Relaxed crystal structures

Th3Co13B2 (P6/mmm), relaxed in r2SCAN:
{"group": "P6/mmm", "cell": {"a": 5.058, "c": 10.695}, "sites": [["Th", "1a", 0, 0, 0], ["Th", "2e", 0, 0, 0.316], ["Co", "3g", 0.5, 0, 0.5], ["Co", "4h", "1/3", "2/3", 0.3227], ["Co", "6i", 0.5, 0, 0.1342], ["B", "2c", "1/3", "2/3", 0]]}

LaCo14B2 (I4/mmm), relaxed in r2SCAN:
{"group": "I4/mmm", "cell": {"a": 3.559, "c": 30.827}, "sites": [["La", "2a", 0, 0, 0], ["Co", "8g", 0, 0.5, 0.0841], ["Co", "4e", 0, 0, 0.1371], ["Co", "4e", 0, 0, 0.3611], ["Co", "8g", 0, 0.5, 0.194], ["Co", "4e", 0, 0, 0.2497], ["B", "4e", 0, 0, 0.4447]]}

Co9B (Cmcm), relaxed in r2SCAN:
{"group": "Cmcm", "cell": {"a": 2.776, "b": 51.602, "c": 2.895}, "sites": [["Co", "4c", 0, 0.0207, 0.25], ["Co", "4c", 0, 0.4485, 0.25], ["Co", "4c", 0, 0.0759, 0.25], ["Co", "4c", 0, 0.3968, 0.25], ["Co", "4c", 0, 0.13, 0.25], ["Co", "4c", 0, 0.3434, 0.25], ["Co", "4c", 0, 0.1833, 0.25], ["Co", "4c", 0, 0.2901, 0.25], ["Co", "4c", 0, 0.2367, 0.25], ["B", "4c", 0, 0.4897, 0.25]]}

Co2B (Cmcm), relaxed in r2SCAN:
{"group": "Cmcm", "cell": {"a": 2.727, "b": 12.677, "c": 3.076}, "sites": [["Co", "4c", 0, 0.0818, 0.25], ["Co", "4c", 0, 0.2947, 0.25], ["B", "4c", 0, 0.4586, 0.25]]}

Lu3Co13B2 (Cmmm), relaxed in r2SCAN:
{"group": "Cmmm", "cell": {"a": 5.019, "b": 8.388, "c": 10.699}, "sites": [["Lu", "2a", 0, 0, 0], ["Lu", "4k", 0, 0, 0.3217], ["Co", "2c", 0.5, 0, 0.5], ["Co", "4f", 0.25, 0.25, 0.5], ["Co", "4l", 0, 0.5, 0.1417], ["Co", "8m", 0.25, 0.25, 0.1364], ["Co", "8n", 0, 0.3287, 0.3195], ["B", "4i", 0, 0.332, 0]]}
